Relaxed structures from a DFT study of a recoiling S atom in WS2; 2H polytype, bonded to 3 W, 150-atom cell at 0 K, at r2SCAN+rVV10's lattice, away from that neighbour, 98° from pointing at a bonded neighbour, 133° from the c axis, on a line that passes 0.3 Å from the S atom 4.8 Å ahead

They can include metastable forms, forms that only their symmetry keeps from distorting, and reference structures, such as a clean host or a free molecule. Many lattices were held, and may come from another functional. Learned potentials proposed many of the starting structures, and made any amorphous part.

The perfect crystal (WS2), relaxed in r2SCAN+rVV10 with the lattice free:
{"group": "P6_3/mmc", "cell": {"a": 3.173, "c": 12.453}, "sites": [["S", "4f", "1/3", "2/3", 0.6244], ["W", "2c", "1/3", "2/3", 0.25]]}

A supercell (100 S and 50 W atoms), relaxed in r2SCAN:
150
Lattice="6.3462 5.4959 -12.4532 1.5865 8.2439 12.4532 15.8654 0 0" pbc="T T T"
S 7.933 6.412 -10.901
S 11.106 6.412 -10.901
S 14.279 6.412 -10.901
S 17.452 6.412 -10.901
S 20.625 6.412 -10.901
W 7.933 4.58 -9.34
W 11.106 4.58 -9.34
W 14.279 4.58 -9.34
W 17.452 4.58 -9.34
W 20.625 4.58 -9.34
W 9.519 7.328 -9.34
W 12.692 7.328 -9.34
W 15.865 7.328 -9.34
W 19.038 7.328 -9.34
W 22.211 7.328 -9.34
S 6.346 3.664 -7.779
S 9.519 3.664 -7.779
S 12.693 3.664 -7.779
S 15.866 3.664 -7.779
S 19.039 3.664 -7.779
S 7.933 6.412 -7.779
S 11.106 6.412 -7.779
S 14.279 6.412 -7.779
S 17.452 6.412 -7.779
S 20.625 6.412 -7.779
S 4.76 4.58 -4.674
S 7.933 4.58 -4.674
S 11.106 4.58 -4.674
S 14.279 4.58 -4.674
S 17.452 4.58 -4.674
S 6.346 7.328 -4.675
S 9.519 7.328 -4.675
S 12.692 7.328 -4.675
S 15.865 7.328 -4.675
S 19.038 7.328 -4.675
S 7.933 10.076 -4.674
S 11.106 10.076 -4.674
S 14.279 10.076 -4.674
S 17.452 10.076 -4.674
S 20.625 10.076 -4.674
W 3.173 3.664 -3.114
W 6.346 3.664 -3.114
W 9.519 3.664 -3.114
W 12.693 3.664 -3.114
W 15.866 3.664 -3.114
W 4.76 6.412 -3.114
W 7.933 6.412 -3.114
W 11.106 6.412 -3.114
W 14.279 6.412 -3.114
W 17.452 6.412 -3.114
W 6.346 9.16 -3.114
W 9.519 9.16 -3.114
W 12.692 9.16 -3.114
W 15.865 9.16 -3.114
W 19.038 9.16 -3.114
S 3.173 1.832 -1.552
S 6.346 1.832 -1.552
S 9.519 1.832 -1.552
S 12.692 1.832 -1.552
S 15.865 1.832 -1.552
S 4.76 4.58 -1.552
S 7.933 4.58 -1.552
S 11.106 4.58 -1.552
S 14.279 4.58 -1.552
S 17.452 4.58 -1.552
S 6.346 7.328 -1.552
S 9.519 7.328 -1.552
S 12.692 7.328 -1.552
S 15.865 7.328 -1.552
S 19.038 7.328 -1.552
S 7.932 10.076 -1.552
S 11.106 10.076 -1.552
S 14.279 10.076 -1.552
S 17.452 10.076 -1.552
S 20.625 10.076 -1.552
S 3.173 3.664 1.552
S 6.346 3.664 1.552
S 9.519 3.664 1.552
S 12.692 3.664 1.552
S 15.866 3.664 1.552
S 4.76 6.412 1.552
S 7.933 6.412 1.552
S 11.106 6.412 1.552
S 14.279 6.412 1.552
S 17.452 6.412 1.552
S 6.346 9.16 1.552
S 9.519 9.16 1.552
S 12.692 9.16 1.552
S 15.865 9.16 1.552
S 19.038 9.16 1.552
S 7.933 11.908 1.552
S 11.106 11.908 1.552
S 14.279 11.908 1.552
S 17.452 11.908 1.552
S 20.625 11.908 1.552
W 4.76 4.58 3.114
W 7.933 4.58 3.114
W 11.105 4.58 3.114
W 14.279 4.58 3.114
W 17.452 4.58 3.114
W 6.346 7.328 3.114
W 9.519 7.328 3.114
W 12.692 7.328 3.114
W 15.865 7.328 3.114
W 19.039 7.328 3.114
W 7.932 10.076 3.114
W 11.105 10.076 3.114
W 14.279 10.076 3.114
W 17.452 10.076 3.114
W 20.625 10.076 3.114
S 3.173 3.664 4.674
S 6.346 3.664 4.674
S 9.519 3.664 4.674
S 12.692 3.664 4.674
S 15.866 3.664 4.674
S 4.76 6.412 4.675
S 7.933 6.412 4.675
S 11.106 6.412 4.675
S 14.279 6.412 4.675
S 17.452 6.412 4.675
S 6.346 9.16 4.674
S 9.519 9.16 4.674
S 12.692 9.16 4.674
S 15.865 9.16 4.674
S 19.039 9.16 4.674
S 3.173 7.328 7.779
S 6.346 7.328 7.779
S 9.519 7.328 7.779
S 12.692 7.328 7.779
S 15.865 7.328 7.779
S 4.76 10.076 7.779
S 7.933 10.076 7.779
S 11.106 10.076 7.779
S 14.279 10.076 7.779
S 17.452 10.076 7.779
W 1.587 6.412 9.34
W 4.76 6.412 9.339
W 7.933 6.412 9.339
W 11.106 6.412 9.34
W 14.279 6.412 9.34
W 3.173 9.16 9.34
W 6.346 9.16 9.34
W 9.519 9.16 9.34
W 12.692 9.16 9.34
W 15.866 9.16 9.34
S 3.173 7.328 10.901
S 6.346 7.328 10.901
S 9.519 7.328 10.901
S 12.692 7.328 10.901
S 15.865 7.328 10.901

A supercell after a recoil (100 S and 50 W atoms), relaxed in r2SCAN:
150
Lattice="6.3462 5.4959 -12.4532 1.5865 8.2439 12.4532 15.8654 0 0" pbc="T T T"
S 7.899 6.365 -11.08
S 11.198 6.364 -11.078
S 14.349 6.404 -10.971
S 20.614 6.405 -10.972
S 17.483 6.417 -10.938
W 9.547 7.267 -9.621
W 12.722 7.344 -9.479
W 22.24 7.345 -9.482
W 7.952 4.596 -9.435
W 11.143 4.593 -9.436
W 14.309 4.594 -9.387
W 17.48 4.598 -9.364
W 20.651 4.596 -9.384
W 15.9 7.344 -9.389
W 19.066 7.346 -9.389
S 9.547 3.71 -7.856
S 8 6.472 -7.946
S 11.095 6.468 -7.946
S 14.273 6.451 -7.857
S 20.693 6.454 -7.856
S 6.389 3.698 -7.832
S 12.706 3.695 -7.835
S 15.885 3.677 -7.812
S 19.073 3.679 -7.81
S 17.483 6.439 -7.813
S 9.664 9.234 -6.446
S 11.115 4.63 -4.665
S 14.295 4.608 -4.702
S 17.49 4.602 -4.715
S 4.837 4.677 -4.662
S 15.894 7.35 -4.69
S 19.164 7.345 -4.66
S 17.503 10.069 -4.678
S 7.919 4.693 -4.627
S 12.677 7.366 -4.626
S 20.718 10.001 -4.622
S 14.281 10.077 -4.64
S 9.448 7.321 -4.496
S 7.891 10.011 -4.496
S 11.151 10.098 -4.478
W 15.894 3.678 -3.158
W 3.207 3.693 -3.146
W 6.371 3.705 -3.101
W 9.538 3.69 -3.115
W 12.715 3.676 -3.138
W 14.306 6.426 -3.12
W 17.497 6.424 -3.145
W 15.904 9.171 -3.116
W 19.089 9.155 -3.095
W 7.888 6.445 -2.967
W 11.12 6.416 -3.043
W 4.857 6.466 -3.046
W 6.354 9.1 -2.962
W 9.516 9.154 -2.959
W 12.737 9.164 -3.016
S 6.381 1.848 -1.57
S 9.552 1.838 -1.58
S 12.713 1.841 -1.588
S 3.198 1.866 -1.581
S 15.883 1.857 -1.589
S 4.768 4.606 -1.55
S 14.313 4.58 -1.586
S 17.476 4.592 -1.6
S 15.912 7.329 -1.575
S 17.487 10.092 -1.562
S 7.963 4.572 -1.507
S 11.14 4.555 -1.544
S 12.744 7.306 -1.502
S 19.068 7.317 -1.547
S 14.352 10.1 -1.519
S 20.634 10.099 -1.498
S 6.345 7.322 -1.396
S 9.533 7.293 -1.427
S 7.914 10.1 -1.427
S 11.151 10.099 -1.439
S 3.197 3.678 1.294
S 6.466 3.653 1.369
S 15.808 3.66 1.37
S 4.807 6.519 1.374
S 17.454 6.514 1.374
S 9.582 3.67 1.492
S 12.693 3.672 1.492
S 7.988 6.443 1.482
S 11.136 6.43 1.516
S 14.282 6.443 1.479
S 6.378 9.21 1.501
S 9.547 9.177 1.521
S 12.718 9.175 1.517
S 15.886 9.205 1.496
S 19.064 9.223 1.486
S 7.937 11.905 1.501
S 11.133 11.894 1.484
S 14.33 11.901 1.496
S 17.49 11.929 1.518
S 20.643 11.93 1.521
W 4.856 4.634 2.816
W 17.413 4.634 2.832
W 7.97 4.588 3.012
W 14.302 4.59 3.014
W 19.064 7.344 2.977
W 6.371 7.354 3.015
W 15.895 7.353 3.016
W 11.136 4.596 3.071
W 9.548 7.344 3.072
W 12.72 7.344 3.071
W 7.959 10.093 3.077
W 11.133 10.091 3.074
W 14.306 10.09 3.073
W 17.477 10.095 3.068
W 20.652 10.096 3.071
S 3.205 3.682 4.147
S 6.317 3.699 4.498
S 15.948 3.693 4.505
S 4.776 6.366 4.5
S 17.494 6.371 4.508
S 9.528 3.687 4.616
S 12.743 3.687 4.617
S 7.936 6.412 4.594
S 11.135 6.425 4.637
S 14.332 6.411 4.595
S 19.064 9.132 4.601
S 6.367 9.153 4.621
S 9.545 9.175 4.64
S 12.721 9.175 4.638
S 15.897 9.154 4.619
S 14.304 10.088 7.746
S 17.483 10.073 7.75
S 3.197 7.29 7.824
S 6.351 7.323 7.81
S 9.536 7.332 7.768
S 12.734 7.317 7.757
S 15.91 7.304 7.788
S 4.792 10.086 7.76
S 7.955 10.117 7.772
S 11.123 10.112 7.755
W 11.14 6.419 9.318
W 14.312 6.407 9.342
W 3.198 9.171 9.33
W 6.376 9.182 9.332
W 9.548 9.18 9.315
W 12.717 9.17 9.304
W 15.888 9.168 9.314
W 1.596 6.415 9.409
W 4.787 6.442 9.434
W 7.964 6.426 9.354
S 12.716 7.347 10.875
S 3.181 7.376 10.945
S 6.403 7.373 10.929
S 9.566 7.351 10.882
S 15.862 7.364 10.909
